Relaxed structures: amorphous SiO2/HfO2 with an oxide layer of 75% Ba and 25% Sm

Each slab has the added oxide between SiO2 below and HfO2 above. Learned potentials melted, quenched and relaxed it. DFT then relaxed only its middle, for up to 12 steps.

A slab (Ba6Hf24O105Si24Sm2), relaxed in r2SCAN:
161
Lattice="10.5 0 0 0 10.5 0 0 0 29" pbc="T T F"
O 1.267 0.123 5.057
O 2.345 2.781 5.229
O 0.49 7.967 5.162
O 6.557 0.323 5.252
O 9.202 10.196 5.298
O 3.813 0.568 5.369
O 9.549 5.747 5.55
Si 0.176 9.542 5.63
Si 2.338 1.19 5.687
O 1.743 5.409 5.715
O 5.148 8.707 5.658
O 7.135 4.186 5.875
O 4.388 4.452 5.942
Si 0.481 6.482 5.948
Si 5.132 10.328 5.915
O 7.004 6.656 5.971
Si 2.765 4.144 6.085
Si 7.849 10.387 6.183
Si 8.097 5.47 6.251
Si 6.256 7.944 6.59
Si 5.749 4.013 6.766
O 7.51 8.94 6.854
O 0.181 9.492 7.244
O 1.971 1.234 7.27
O 5.652 2.505 7.32
O 7.8 0.941 7.444
O 5.297 0.058 7.54
O 0.517 6.892 7.522
O 2.685 3.723 7.655
O 8.501 5.274 7.826
O 5.387 7.601 7.92
Si 6.307 1.23 8.092
O 5.978 4.854 8.156
Si 0.326 8.301 8.312
Si 2.272 2.344 8.4
Si 7.369 5.204 8.99
O 1.659 8.425 9.244
O 1.038 2.719 9.335
O 3.528 1.999 9.377
O 9.607 8.229 9.383
O 7.277 6.739 9.488
Si 5.778 7.372 9.483
O 6.549 1.506 9.652
O 6.085 8.88 10.072
O 7.667 4.313 10.264
O 4.928 6.398 10.43
O 2.204 0.084 10.609
Ba 2.39 5.051 10.692
Si 1.839 9.04 10.742
Si 3.215 1.306 10.813
Ba 9.497 2.526 10.758
Si 9.657 7.983 10.999
O 4.666 0.824 11.311
Si 6.188 1.39 11.258
O 10.133 6.5 11.432
O 3.034 8.189 11.404
O 0.393 8.954 11.516
Si 6.79 9.087 11.506
O 8.239 8.353 11.689
O 7.124 0.143 11.785
O 2.457 2.304 11.853
O 6.578 2.659 12.126
Sm 6.138 4.984 12.111
O 0.271 4.149 12.238
O 4.163 4.026 12.439
O 5.702 8.478 12.551
Si 4.048 8.155 12.709
Si 10.284 5.559 12.835
Si 3.297 2.871 13.171
O 3.998 6.7 13.327
O 8.769 5.493 13.451
O 3.561 9.416 13.596
O 4.022 1.521 13.729
O 0.868 6.185 13.853
O 6.413 5.208 14.318
Si 3.135 0.283 14.435
O 1.557 0.476 14.447
O 2.54 3.48 14.442
Si 7.913 5.447 14.921
Sm 2.821 5.67 15.059
Ba 6.243 2.284 15.222
Ba 0.45 8.672 15.21
Ba 0.269 2.739 15.348
Ba 5.992 8.77 15.392
O 8.151 6.898 15.629
O 7.77 0.267 15.715
O 8.354 4.059 15.682
O 3.858 0.178 15.845
O 2.715 7.616 15.881
O 1.495 5.031 17.238
O 4.135 5.555 17.432
O 9.591 8.977 17.394
O 1.836 2.013 17.527
O 9.572 2.028 17.462
O 4.371 2.191 17.497
Hf 8.303 0.264 17.645
O 7.068 2.132 17.598
O 7.021 5.498 17.636
O 9.556 5.518 17.568
O 7.086 8.916 17.615
O 4.421 9.033 17.606
O 1.821 9.21 17.636
Hf 3.213 0.342 17.837
Hf 3.192 7.466 17.829
Hf 8.378 3.822 17.898
Hf 8.395 7.207 17.871
Hf 3.115 3.75 17.997
Hf 0.535 5.447 18.945
Hf 0.454 1.945 19.079
Hf 5.743 2.086 19.114
Hf 5.679 5.565 19.102
Hf 0.425 9.046 19.072
Hf 5.781 9.044 19.145
O 9.833 0.247 19.22
O 4.612 0.346 19.293
O 9.892 3.742 19.308
O 4.643 7.285 19.338
O 9.907 7.254 19.27
O 4.595 3.84 19.397
O 1.899 7.129 19.367
O 7.128 0.284 19.457
O 1.891 0.346 19.55
O 1.905 3.791 19.571
O 7.144 3.775 19.561
O 7.171 7.262 19.55
O 0.753 2.022 21.198
O 5.999 2.028 21.203
O 0.744 5.526 21.202
O 5.997 5.522 21.188
O 0.746 9.017 21.204
O 5.999 9.018 21.197
O 3.277 2.021 21.397
O 8.526 2.025 21.392
O 3.27 5.522 21.39
O 8.524 5.525 21.401
O 3.274 9.02 21.391
O 8.525 9.026 21.404
Hf 2.162 0.271 21.683
Hf 7.413 0.275 21.687
Hf 2.161 3.771 21.681
Hf 7.41 3.775 21.682
Hf 2.156 7.272 21.685
Hf 7.412 7.274 21.682
Hf 4.745 2.022 22.786
Hf 9.996 2.024 22.78
Hf 4.747 5.521 22.773
Hf 9.995 5.523 22.789
Hf 4.745 9.019 22.779
Hf 9.997 9.023 22.791
O 6.038 7.268 23.15
O 0.79 0.273 23.154
O 3.599 0.27 23.21
O 6.038 0.271 23.155
O 8.85 0.28 23.215
O 0.79 3.775 23.154
O 3.599 3.773 23.207
O 6.039 3.778 23.154
O 8.848 3.772 23.211
O 0.789 7.274 23.163
O 3.598 7.271 23.206
O 8.847 7.274 23.216

A slab (Ba6Hf24O105Si24Sm2), relaxed in r2SCAN:
161
Lattice="10.5 0 0 0 10.5 0 0 0 30" pbc="T T F"
O 7.506 3.908 5.315
O 5.923 6.235 5.505
O 10.264 2.8 5.592
Si 8.931 3.667 6.101
O 4.933 3.802 6.148
Si 6.281 4.722 6.076
O 3.517 6.931 6.133
O 5.306 8.948 6.146
O 1.143 0.468 6.222
O 2.437 2.69 6.229
O 4.754 1.205 6.44
O 9.44 5.187 6.411
Si 5.055 7.336 6.37
Si 0.943 2.064 6.508
O 1.452 8.335 6.628
Si 3.985 2.627 6.777
O 1.377 5.684 6.953
Si 2.263 7.018 7.137
Si 4.836 10.209 7.105
Si 1.723 9.815 7.207
O 8.547 2.899 7.484
O 3.308 9.922 7.532
O 6.855 5.044 7.565
Si 10.419 5.594 7.632
O 5.298 7.05 7.957
O 0.447 2.175 8.077
O 3.798 2.827 8.382
O 10.167 6.987 8.409
O 5.816 10.239 8.411
Si 6.586 6.3 8.55
O 7.691 7.498 8.615
O 1.031 9.946 8.629
Si 9.658 3 8.662
O 2.628 7.058 8.717
O 10.247 4.505 8.814
O 8.479 9.682 8.829
Si 9.115 8.143 9.008
Si 6.999 10.06 9.506
Si 3.279 2.705 9.925
O 6.47 5.715 10.049
O 9.277 2.525 10.116
Si 0.824 9.468 10.111
O 1.655 3.06 10.245
O 7.211 0.961 10.274
Si 2.885 7.345 10.336
O 10.053 8.464 10.333
O 3.017 1.207 10.628
O 2.205 8.85 10.641
O 6.496 9.042 10.634
O 4.453 7.478 10.771
O 0.513 0.343 10.883
O 4.201 3.546 10.909
Si 7.983 2.129 11.025
O 6.978 3.367 11.05
Si 1.477 1.625 11.075
O 2.005 6.406 11.241
Si 6.677 4.896 11.426
Si 5.501 8.344 11.742
O 8.025 5.406 12.226
Ba 0.471 4.861 12.265
O 8.64 1.899 12.467
O 0.899 2.07 12.53
O 5.454 4.989 12.498
Si 4.208 3.85 12.557
O 6.718 7.549 12.641
O 4.692 9.117 12.849
O 2.778 4.295 13.092
Ba 1.299 8.586 13.203
Si 9.987 1.505 13.344
Si 7.919 6.667 13.314
O 4.759 2.733 13.582
O 9.418 7.199 13.599
O 10.015 10.447 13.616
O 10.065 2.424 14.653
O 7.419 6.176 14.799
Ba 2.407 2.408 14.963
O 2.112 10.273 15.038
Ba 5.637 8.506 15.177
Ba 6.13 3.991 15.265
O 2.736 7.596 15.313
O 0.687 5.56 15.825
Sm 9.337 6.879 16.087
Si 2.389 9.063 16.053
Ba 9.649 0.321 16.198
O 3.768 4.531 16.236
Hf 2.399 5.963 16.573
O 7.944 8.697 16.552
O 0.855 8.735 16.69
O 3.812 9.308 16.803
O 2.092 2.191 18.213
O 6.141 2.212 18.223
O 2.517 7.308 18.223
O 9.489 7.375 18.321
O 5.822 7.498 18.296
O 9.359 2.169 18.358
Sm 4.145 3.481 18.431
O 9.338 4.702 18.407
O 2.072 4.833 18.359
O 6.162 4.797 18.353
O 5.93 9.985 18.47
Hf 7.592 8.695 18.597
O 9.438 9.912 18.561
O 2.317 9.875 18.724
Hf 0.544 3.388 18.84
Hf 0.635 8.691 18.833
Hf 4.195 8.773 18.774
Hf 7.666 3.417 18.896
Hf 5.901 0.87 19.943
Hf 5.891 6.127 19.891
Hf 9.354 0.807 20.042
Hf 2.361 0.903 19.987
O 4.124 1.916 20.023
Hf 2.436 6.089 19.991
Hf 9.392 6.08 19.953
O 7.652 7.222 20.061
O 0.694 7.212 20.201
O 4.126 7.261 20.196
O 0.594 2.009 20.294
O 7.637 2.018 20.33
O 4.115 4.755 20.318
O 0.595 4.684 20.434
O 4.207 9.977 20.447
O 7.645 9.974 20.392
O 7.665 4.728 20.46
O 0.557 9.978 20.488
O 2.383 0.627 22.109
O 5.883 0.631 22.109
O 9.384 0.626 22.11
O 2.382 5.875 22.093
O 5.879 5.879 22.093
O 9.385 5.875 22.096
O 2.383 3.345 22.294
O 9.387 3.346 22.292
O 5.884 3.35 22.296
O 2.382 8.6 22.301
O 5.884 8.604 22.304
O 9.382 8.6 22.3
Hf 0.635 4.462 22.575
Hf 4.133 4.462 22.575
Hf 7.636 4.462 22.573
Hf 0.633 9.714 22.592
Hf 4.133 9.714 22.591
Hf 7.634 9.716 22.594
Hf 2.383 1.877 23.692
Hf 5.885 1.88 23.691
Hf 9.385 1.88 23.691
Hf 2.382 7.121 23.682
Hf 5.882 7.122 23.682
Hf 9.383 7.123 23.684
O 7.631 5.827 24.046
O 0.636 0.581 24.068
O 4.134 0.58 24.067
O 7.634 0.582 24.068
O 0.633 3.024 24.11
O 4.132 3.023 24.108
O 7.636 3.025 24.106
O 0.636 5.826 24.052
O 4.131 5.825 24.05
O 0.631 8.268 24.114
O 4.131 8.266 24.112
O 7.633 8.268 24.115

A slab (Ba6Hf24O105Si24Sm2), relaxed in r2SCAN:
161
Lattice="10.5 0 0 0 10.5 0 0 0 29" pbc="T T F"
O 0.204 5.249 5.058
O 2.096 7.242 5.191
O 9.776 2.42 5.312
O 10 7.893 5.413
O 7.37 8.236 5.396
O 7.091 1.838 5.458
O 4.869 7.239 5.527
O 8.949 10.359 5.522
Si 0.604 6.722 5.678
Si 8.625 1.405 5.944
Si 10.411 3.842 5.895
Si 3.409 7.758 6.036
Si 8.78 8.806 5.995
O 4.255 3.054 6.063
O 3.461 9.398 6.06
Si 6.324 7.329 6.249
Si 5.748 2.313 6.346
O 7.015 5.874 6.438
O 1.421 3.504 6.478
O 9.135 4.276 6.807
O 5.224 0.851 6.867
Si 2.862 2.906 6.984
Si 3.783 0.12 7.091
O 2.651 1.291 7.054
O 6.499 3.457 7.218
Si 7.624 4.631 7.262
O 0.657 6.54 7.296
O 3.221 7.095 7.514
O 8.755 1.414 7.587
O 8.639 8.682 7.643
O 6.136 8.044 7.712
Si 1.826 6.92 8.337
O 3.176 3.6 8.443
Si 7.291 8.768 8.602
O 3.758 9.966 8.552
O 7.843 4.937 8.825
O 1.252 0.056 8.925
O 0.586 2.648 8.941
O 7.026 10.352 8.85
Si 8.124 1.062 9.019
O 1.468 5.584 9.271
O 1.845 8.134 9.39
Si 2.47 9.645 9.485
Si 0.448 1.206 9.71
Si 0.821 4.127 9.723
O 7.7 2.46 9.771
O 9.421 0.663 9.914
Si 3.39 3.373 10.113
Si 8.234 4.008 10.055
O 7.49 8.147 10.059
O 9.826 4.284 10.279
O 3.537 1.801 10.526
O 1.94 3.718 10.79
O 4.473 4.325 10.821
O 2.771 9.899 11.047
O 1.007 1.252 11.229
O 7.632 4.413 11.459
Si 2.605 0.954 11.63
Si 7.398 8.371 11.71
O 5.819 8.603 12.122
O 7.843 6.911 12.303
O 8.335 9.509 12.319
Si 4.322 4.832 12.443
Ba 1.276 7.117 12.397
Ba 8.745 1.61 12.676
O 2.792 5.268 12.698
Si 8.22 5.37 12.685
O 5.222 6.159 12.705
O 9.798 5.468 13.007
O 2.844 1.179 13.158
Si 5.238 7.674 13.366
O 4.639 3.671 13.498
O 0.061 2.673 13.777
O 3.708 8.118 13.779
O 7.681 4.54 13.95
Sm 2.205 3.495 14.12
O 6.205 7.72 14.623
O 1.265 8.249 14.661
Ba 8.892 7.921 14.88
Hf 9.643 4.255 14.988
Ba 4.737 0.723 15.133
Si 2.778 8.063 15.233
O 0.935 4.826 15.263
Ba 5.691 5.256 15.577
Ba 0.666 0.573 15.666
O 3.114 2.481 15.958
O 9.14 2.642 16.02
O 3.197 6.689 16.008
O 3.158 9.449 16.051
O 8.662 5.744 16.209
O 9.069 9.827 16.428
O 4.471 0.82 17.771
O 4.302 4.515 17.76
O 1.874 0.869 17.935
O 6.858 4.522 17.914
O 7.021 7.9 17.899
Hf 3.2 2.702 17.956
O 1.845 4.34 18.001
O 4.351 7.892 18.04
O 1.819 8.015 18
O 7.225 0.747 18.053
Sm 8.319 2.77 18.067
Hf 8.196 6.133 18.123
Hf 3.079 6.206 18.101
Hf 8.332 9.485 18.22
Hf 3.287 9.63 18.209
O 9.498 7.627 18.539
O 9.458 4.842 18.893
O 10.11 2.423 19.263
O 9.987 9.934 19.327
Hf 5.806 0.913 19.495
O 4.612 2.644 19.489
Hf 5.633 4.421 19.526
Hf 0.629 8.065 19.539
Hf 0.797 0.919 19.622
Hf 0.671 4.231 19.57
Hf 5.722 7.884 19.553
O 4.458 6.117 19.73
O 4.649 9.698 19.75
O 1.616 6.181 19.895
O 2.021 2.623 20.025
O 7.05 2.665 20.046
O 7.071 6.171 19.986
O 1.987 9.644 20.012
O 7.157 9.554 20.032
O 0.718 0.892 21.678
O 5.966 0.891 21.679
O 0.717 4.391 21.675
O 5.966 4.391 21.681
O 0.716 7.897 21.677
O 5.967 7.89 21.677
O 3.245 0.895 21.872
O 8.495 0.889 21.878
O 3.245 4.394 21.874
O 8.493 4.388 21.874
O 3.244 7.896 21.87
O 8.494 7.892 21.876
Hf 2.131 2.644 22.161
Hf 7.379 2.638 22.164
Hf 2.131 6.146 22.158
Hf 7.38 6.14 22.163
Hf 2.128 9.646 22.159
Hf 7.38 9.641 22.164
Hf 4.714 0.892 23.264
Hf 9.968 0.89 23.266
Hf 4.717 4.393 23.265
Hf 9.967 4.39 23.261
Hf 4.714 7.894 23.261
Hf 9.967 7.893 23.264
O 0.762 2.644 23.634
O 6.011 2.641 23.638
O 0.763 6.145 23.631
O 6.013 6.145 23.637
O 0.758 9.646 23.633
O 6.005 9.641 23.631
O 3.569 2.645 23.69
O 8.82 2.641 23.691
O 3.571 6.146 23.685
O 8.822 6.14 23.686
O 3.564 9.645 23.689
O 8.816 9.642 23.697

A slab (Ba6Hf24O105Si24Sm2), relaxed in r2SCAN:
161
Lattice="10.5 0 0 0 10.5 0 0 0 30" pbc="T T F"
O 5.003 0.852 5.441
O 7.592 0.254 5.45
O 8.409 8.034 5.455
O 2.281 0.068 5.727
O 10.147 10.115 5.676
O 7.334 5.437 5.828
O 4.732 4.597 5.89
O 6.743 2.852 5.996
Si 8.635 9.6 5.978
Si 6.46 1.243 6.111
Si 3.574 0.929 6.239
O 3.147 2.494 6.194
O 2.041 4.934 6.164
O 9.927 5.965 6.261
Si 8.407 6.592 6.286
Si 6.264 4.363 6.446
Si 3.355 4.049 6.579
Si 0.918 10.482 6.625
Si 0.693 5.272 7.032
O 0.814 1.424 7.347
O 8.428 9.501 7.587
O 3.861 0.274 7.715
O 6.341 0.931 7.703
O 0.218 3.897 7.696
O 7.872 6.981 7.778
O 0.94 9.397 7.829
O 5.873 8.886 7.894
O 6.105 4.55 8.077
O 3.555 4.084 8.204
O 1.153 6.205 8.259
Si 7.405 8.448 8.283
Si 0.314 2.493 8.438
Si 5.293 10.36 8.355
Si 1.193 7.955 8.676
O 9.287 2.164 8.831
Si 4.897 4.13 9.118
O 2.664 8.183 9.368
O 10.454 7.974 9.733
O 1.185 2.43 9.806
O 7.769 8.51 9.849
O 5.204 2.726 9.872
O 4.817 10.035 9.869
O 9.533 10.43 10.14
Si 8.906 1.409 10.215
O 4.674 5.236 10.267
Si 3.762 8.891 10.391
O 7.322 1.332 10.504
Si 9.244 8.874 10.485
O 4.644 7.719 11.044
Si 6.195 2.328 11.107
O 9.622 2.239 11.415
Si 0.754 2.429 11.411
O 2.911 9.645 11.513
Si 4.657 6.179 11.59
O 6.903 3.661 11.666
Ba 0.492 6.259 11.922
O 9.319 8.519 12.005
O 1.266 3.728 12.138
O 1.255 1.058 12.164
O 5.386 1.578 12.266
O 6.077 6.021 12.402
O 3.469 5.95 12.639
Si 7.182 4.851 12.739
Si 2.271 10.462 12.73
O 8.681 5.398 12.775
O 3.346 0.774 13.638
Si 5.006 0.928 13.73
O 1.626 9.309 13.651
O 5.668 10.006 14.007
Ba 2.91 3.788 14.093
Ba 8.308 9.486 14.12
O 0.002 7.304 14.246
O 6.917 4.346 14.275
Ba 4.701 7.711 14.755
O 5.166 2.074 14.855
Si 1.008 8.395 14.857
Sm 9.036 5.691 15.063
O 0.614 4.384 15.234
O 7.521 7.407 15.48
O 7.814 1.38 15.725
Hf 6.861 3.034 15.842
O 2.11 7.695 15.822
O 0.219 9.341 15.916
O 8.325 4.214 16.676
Si 1.066 4.6 16.773
O 2.705 4.61 16.827
Ba 9.842 1.123 17.179
O 4.988 8.579 17.21
O 5.426 3.293 17.26
O 0.114 5.935 17.277
Ba 4.422 0.733 17.553
Sm 7.181 7.873 17.612
Hf 0.816 7.961 17.595
O 0.427 3.45 17.781
O 9.43 8.684 17.99
O 2.232 9.239 18.253
Hf 4.18 4.286 18.371
O 5.08 6.115 18.468
Hf 9.164 4.457 18.643
O 2.322 6.613 18.608
O 2.977 2.696 18.761
O 8.361 2.671 18.834
O 7.881 6.054 18.754
Hf 4.012 7.883 18.823
O 7.346 9.806 18.851
O 0.282 0.286 19.707
O 4.169 9.764 19.707
O 5.638 1.294 19.841
O 0.396 8.038 19.935
Hf 9.196 9.453 19.868
O 5.595 4.139 19.993
O 0.263 4.614 20.052
O 5.727 7.842 20.077
Hf 1.7 2.922 20.203
Hf 6.552 5.93 20.242
Hf 2.013 9.805 20.234
Hf 7.02 2.588 20.307
Hf 1.4 6.3 20.355
Hf 6.13 9.904 20.421
O 2.772 4.549 20.702
O 8.04 0.759 20.85
O 2.588 1.128 20.84
O 8.049 4.489 20.767
O 2.842 7.871 20.807
O 8.182 8.092 20.861
O 1.597 2.727 22.415
O 6.846 2.73 22.426
O 1.594 6.231 22.419
O 6.841 6.233 22.432
O 1.593 9.722 22.415
O 6.84 9.726 22.428
O 4.126 2.726 22.616
O 9.373 2.728 22.62
O 4.124 6.226 22.613
O 9.37 6.228 22.62
O 4.122 9.724 22.621
O 9.369 9.724 22.624
Hf 3.012 0.975 22.898
Hf 8.261 0.976 22.91
Hf 3.01 4.476 22.898
Hf 8.258 4.477 22.913
Hf 3.007 7.974 22.901
Hf 8.254 7.976 22.914
Hf 0.35 2.724 24.003
Hf 5.595 2.725 24.01
Hf 0.345 6.225 24.006
Hf 5.59 6.225 24.013
Hf 0.349 9.722 24.005
Hf 5.594 9.724 24.013
O 1.643 0.972 24.369
O 4.448 0.977 24.432
O 6.89 0.978 24.381
O 9.703 0.976 24.432
O 1.644 4.471 24.372
O 4.447 4.478 24.43
O 6.89 4.473 24.387
O 9.703 4.478 24.434
O 1.644 7.978 24.379
O 4.447 7.972 24.432
O 6.89 7.98 24.393
O 9.701 7.973 24.437

A slab (Ba6Hf24O105Si24Sm2), relaxed in r2SCAN:
161
Lattice="10.5 0 0 0 10.5 0 0 0 30" pbc="T T F"
O 1.678 7.81 5.295
O 2.26 10.498 5.528
O 1.025 2.388 5.738
O 1.518 5.007 5.793
O 9.948 6.637 5.761
O 4.038 8.484 5.947
O 7.526 5.428 6.066
Si 1.042 6.544 6.077
Si 2.509 8.99 6.053
Si 2.102 1.363 6.403
O 3.497 2.172 6.393
O 5.216 6.1 6.428
O 5.747 3.474 6.468
Si 0.705 3.779 6.513
O 9.637 4.157 6.486
O 5.687 0.768 6.553
Si 9.001 5.64 6.615
Si 6.244 4.941 6.914
Si 4.978 2.168 7.008
Si 4.938 7.596 6.956
O 6.199 8.6 7.228
O 2.074 9.091 7.606
O 1.365 6.654 7.676
Si 6.011 10.142 7.695
O 1.629 1.094 7.952
O 0.963 3.523 8.115
O 8.922 6.267 8.107
O 4.189 7.248 8.324
O 7.383 0.137 8.362
O 9.574 1.588 8.411
O 6.573 4.87 8.521
Si 1.471 7.997 8.601
O 4.911 2.234 8.651
O 4.709 10.22 8.72
Si 0.591 2.062 8.755
O 10.448 8.305 9.028
Si 8.236 1.189 9.23
O 7.426 2.593 9.351
Si 9.347 7.114 9.418
Ba 3.068 3.78 9.749
Si 4.626 0.948 9.802
Si 6.932 4.031 9.877
O 2.405 8.008 9.937
Si 4.032 7.552 9.956
O 8.156 7.876 10.093
O 0.719 2.236 10.338
O 3.233 1.255 10.427
O 10.214 6.177 10.461
O 8.135 4.772 10.581
O 8.468 0.648 10.741
O 3.884 6.072 10.723
O 5.141 8.335 10.728
O 5.87 0.862 10.826
O 5.577 4.17 10.819
Ba 0.473 9.872 11.406
Si 9.329 5.294 11.554
Si 7.169 1.094 11.795
Si 4.911 5.357 11.796
Si 0.674 2.723 11.964
O 10.21 4.012 12.027
Sm 7.177 7.984 12.002
O 2.196 3.283 12.181
O 7.368 2.526 12.364
O 5.967 6.246 12.519
O 8.704 6.15 12.723
O 0.424 1.45 12.848
O 7.146 10.329 12.855
O 4.075 4.671 12.993
O 9.368 9.093 13.061
Si 3.045 3.545 13.593
O 3.986 2.253 13.981
Si 8.287 9.812 13.984
Ba 7.024 4.341 14.111
O 2.018 3.838 14.765
O 7.452 8.686 14.804
O 8.82 0.506 14.913
O 6.417 1.649 15.058
Ba 1.47 1.182 15.343
Si 4.855 2.068 15.426
O 8.678 3.048 15.525
Si 7.933 1.652 15.724
O 5.005 3.573 16.007
O 4.058 0.941 16.233
O 5.295 6.874 16.284
Hf 7.086 7.557 16.457
Ba 10.492 4.409 16.616
O 8.303 6.176 16.981
O 7.821 1.168 17.232
O 0.802 2.104 17.456
Ba 4.275 9.175 17.491
Sm 4.512 5.085 17.569
O 6.947 8.171 18.29
O 2.512 5.518 18.785
O 2.183 8.406 18.753
O 3.893 3.325 18.859
O 9.749 0.005 19.038
O 9.94 5.316 19.048
O 6.337 5.4 18.957
O 6.035 0.092 19.094
O 9.822 7.8 19.061
O 2.816 0.56 19.208
Hf 7.943 1.124 19.184
Hf 8.126 6.531 19.165
Hf 0.803 1.379 19.257
Hf 1.086 6.864 19.457
Hf 4.631 1.597 19.69
O 9.37 2.488 19.693
O 6.561 2.557 19.673
O 4.475 8.33 20.153
O 1.264 2.99 20.392
Hf 2.916 4.24 20.5
Hf 2.714 9.386 20.54
Hf 9.99 4.111 20.635
Hf 6.1 4.263 20.634
Hf 6.195 9.165 20.573
Hf 9.727 9.189 20.596
O 7.882 7.946 20.7
O 8.059 5.12 20.944
O 0.928 0.131 21.03
O 7.989 0.058 20.999
O 1.053 8.114 21.014
O 4.503 0.137 21.148
O 1.107 5.437 21.072
O 4.491 5.45 21.069
O 4.453 2.884 21.184
O 2.76 4.218 22.726
O 6.262 4.218 22.727
O 9.763 4.22 22.729
O 2.762 9.468 22.715
O 6.259 9.471 22.715
O 9.762 9.474 22.713
O 2.761 1.494 22.909
O 6.261 1.495 22.913
O 9.761 1.499 22.911
O 2.762 6.742 22.92
O 6.263 6.743 22.919
O 9.762 6.745 22.909
Hf 1.011 0.38 23.197
Hf 4.51 0.378 23.195
Hf 8.011 0.381 23.196
Hf 1.011 5.628 23.21
Hf 4.512 5.628 23.211
Hf 8.012 5.627 23.211
Hf 2.761 2.961 24.305
Hf 6.261 2.96 24.307
Hf 9.762 2.961 24.309
Hf 2.762 8.217 24.302
Hf 6.263 8.217 24.301
Hf 9.762 8.215 24.296
O 1.011 1.811 24.728
O 4.51 1.812 24.726
O 8.011 1.812 24.729
O 1.013 4.254 24.682
O 4.51 4.254 24.68
O 8.01 4.253 24.683
O 1.007 7.066 24.731
O 4.512 7.067 24.734
O 8.015 7.068 24.731
O 1.01 9.506 24.668
O 4.51 9.508 24.669
O 8.008 9.507 24.665

A slab (Ba6Hf24O105Si24Sm2), relaxed in r2SCAN:
161
Lattice="10.5 0 0 0 10.5 0 0 0 30" pbc="T T F"
O 0.426 2.668 5.293
O 3.056 2.138 5.415
O 5.72 2.302 5.358
O 8.345 2.953 5.446
O 6.562 4.777 5.924
Si 6.883 3.196 6.053
Si 4.426 1.811 6.206
Si 1.737 2.535 6.249
Si 9.728 3.36 6.154
O 4.343 6.039 6.248
O 10.031 4.957 6.279
O 3.531 8.483 6.326
O 1.696 6.511 6.427
O 4.562 0.267 6.583
Si 3.181 6.99 6.828
O 1.871 3.975 7.017
Si 5.746 5.693 6.973
Si 0.891 5.282 7.119
O 1.403 1.349 7.325
Si 4.098 9.515 7.449
O 6.633 6.939 7.461
O 4.299 2.592 7.629
O 6.863 2.815 7.648
O 9.836 2.84 7.708
O 9.449 0.381 8.183
Si 0.095 1.511 8.281
O 5.412 4.876 8.334
O 5.341 8.984 8.338
Si 5.512 3.273 8.448
O 3.284 7.019 8.463
O 7.892 8.933 8.51
O 2.936 9.624 8.601
O 0.522 5.616 8.657
Si 6.588 8.017 8.665
Si 8.463 10.216 9.303
Si 2.788 8.236 9.437
O 7.189 0.653 9.631
O 0.686 1.742 9.796
O 1.238 7.928 9.798
O 5.672 2.837 9.979
Si 0.673 6.419 10.019
O 6.29 7.365 10.128
Si 6.545 1.648 10.742
O 3.753 8.254 10.703
O 9.208 9.802 10.683
O 1.788 5.547 10.814
O 9.787 6.435 10.885
Si 1.284 1.736 11.315
Si 5.113 7.582 11.275
O 2.877 1.473 11.535
O 5.403 0.807 11.57
O 7.601 2.284 11.711
O 1.019 3.229 11.976
Ba 7.226 4.789 12.001
O 4.826 6.155 11.962
O 0.623 0.471 12.078
Si 9.943 9.822 12.146
Si 1.556 4.763 12.194
O 5.692 8.626 12.374
Si 4.111 1.107 12.516
Si 9.897 6.839 12.518
O 0.096 8.323 12.461
O 0.434 5.633 13.032
O 2.866 4.832 13.094
O 8.567 6.661 13.345
O 9.124 10.164 13.448
O 4.519 2.342 13.498
O 3.958 10.263 13.457
Si 4.004 5.939 13.606
O 3.617 7.59 13.552
Si 4.71 8.771 13.723
O 5.355 4.941 13.9
Ba 6.929 0.399 13.964
O 6.903 2.982 14.457
Si 5.373 3.398 14.454
O 5.695 8.711 14.96
Ba 0.868 10.306 15.203
O 3.539 5.935 15.267
O 1.793 2.028 15.542
Ba 0.891 4.239 15.49
O 4.674 3.456 15.908
Ba 7.679 7.072 16.145
Ba 7.828 2.204 16.773
O 5.598 0.868 16.896
Hf 4.185 5.169 16.922
Sm 3.484 1.766 17.007
O 9.261 4.787 16.986
O 2.581 10.153 17.005
O 9.496 10.399 17.013
O 6.114 5.517 17.391
O 2.445 4.347 17.466
O 4.588 3.395 18.83
O 0.619 8.575 18.833
O 7.726 8.676 18.774
Sm 5.812 10.164 18.753
O 7.817 0.842 18.891
Hf 9.378 4.617 18.904
O 3.959 5.86 18.948
O 4.046 8.593 18.903
Hf 2.338 9.763 18.855
Hf 9.425 10.057 18.904
O 0.529 3.347 18.985
O 7.613 3.455 18.991
O 0.823 0.604 19.328
O 3.562 0.88 19.3
Hf 6.091 4.864 19.346
Hf 2.156 4.761 19.429
O 0.41 5.886 19.405
O 8.017 5.967 19.543
Hf 7.67 2.055 20.535
Hf 4.346 2.284 20.5
Hf 4.109 7.397 20.487
Hf 0.741 7.537 20.545
Hf 7.5 7.655 20.512
O 5.899 1.06 20.603
Hf 0.429 2.116 20.571
O 5.835 6.332 20.672
O 9.336 0.9 20.803
O 2.396 6.254 20.846
O 2.4 3.285 20.887
O 9.396 8.48 20.945
O 2.346 8.818 20.949
O 9.366 3.504 20.977
O 5.947 3.59 21.041
O 5.853 8.79 20.973
O 0.634 7.591 22.649
O 0.634 2.34 22.66
O 4.136 2.34 22.657
O 7.644 2.337 22.66
O 4.135 7.592 22.65
O 7.639 7.587 22.652
O 0.634 10.118 22.844
O 4.138 10.118 22.846
O 7.637 10.115 22.841
O 0.632 4.865 22.852
O 4.134 4.864 22.853
O 7.636 4.864 22.852
Hf 9.384 3.747 23.147
Hf 2.382 3.75 23.143
Hf 5.885 3.752 23.144
Hf 2.384 9.004 23.13
Hf 5.886 9.001 23.134
Hf 9.385 8.997 23.13
Hf 0.634 1.083 24.239
Hf 4.137 1.087 24.239
Hf 7.638 1.08 24.239
Hf 0.633 6.339 24.236
Hf 4.132 6.34 24.236
Hf 7.635 6.337 24.239
O 2.386 2.377 24.614
O 5.884 2.378 24.614
O 9.385 2.374 24.622
O 2.381 7.631 24.602
O 5.881 7.632 24.608
O 9.385 7.63 24.608
O 2.382 5.19 24.667
O 5.884 5.192 24.666
O 9.382 5.188 24.669
O 2.385 10.436 24.659
O 5.889 10.436 24.662
O 9.383 10.431 24.66
